Relaxed structures from a DFT study of the gas-phase reaction HfCpCl3 + SiF(OSiH3)3 → HfCpCl2F + SiCl(OSiH3)3; second reactant: a molecular model of a fluoride, surface modeled: silica

They can include metastable forms and fragments. Learned potentials proposed many of the starting structures.

A free molecule (5 C, 2 Cl, 1 F, 5 H and 1 Hf atoms, singlet), relaxed in ωB97X-D3(BJ):
14
pbc="F F F"
Hf -0.77 -0.835 0.734
C 1.145 0.742 0.485
H 1.752 0.954 1.365
C -0.01 1.447 0.076
H -0.456 2.302 0.585
C -0.52 0.815 -1.092
H -1.42 1.108 -1.635
C 0.335 -0.269 -1.414
H 0.199 -0.969 -2.238
C 1.355 -0.328 -0.431
H 2.153 -1.069 -0.374
Cl 0.357 -1.747 2.591
Cl -2.709 0.194 1.588
F -1.411 -2.348 -0.24

The reactants' complex (5 C, 3 Cl, 1 F, 14 H, 1 Hf, 3 O and 4 Si atoms, singlet), relaxed in ωB97X-D3(BJ):
31
pbc="F F F"
Hf 0.241 1.253 1.203
C 0.792 2.652 -0.764
H 0.282 2.415 -1.697
C 0.318 3.534 0.241
H -0.617 4.094 0.211
C 1.246 3.516 1.312
H 1.154 4.067 2.246
C 2.291 2.619 0.974
H 3.139 2.355 1.604
C 2.011 2.087 -0.311
H 2.606 1.338 -0.834
Cl -0.392 1.824 3.405
Cl 1.614 -0.583 1.882
Cl -2.034 1.07 0.438
F 0.303 -0.231 -0.723
Si -0.384 -1.708 -0.903
O -1.019 -2.13 0.492
Si -2.077 -2.088 1.755
H -2.07 -3.441 2.362
H -1.621 -1.088 2.743
H -3.435 -1.768 1.259
O -1.444 -1.554 -2.088
Si -2.629 -0.581 -2.698
H -2.099 0.792 -2.882
H -3.798 -0.572 -1.79
H -3.013 -1.149 -4.012
O 0.811 -2.682 -1.331
Si 2.162 -3.359 -0.657
H 3.248 -2.351 -0.623
H 1.859 -3.84 0.711
H 2.554 -4.493 -1.526
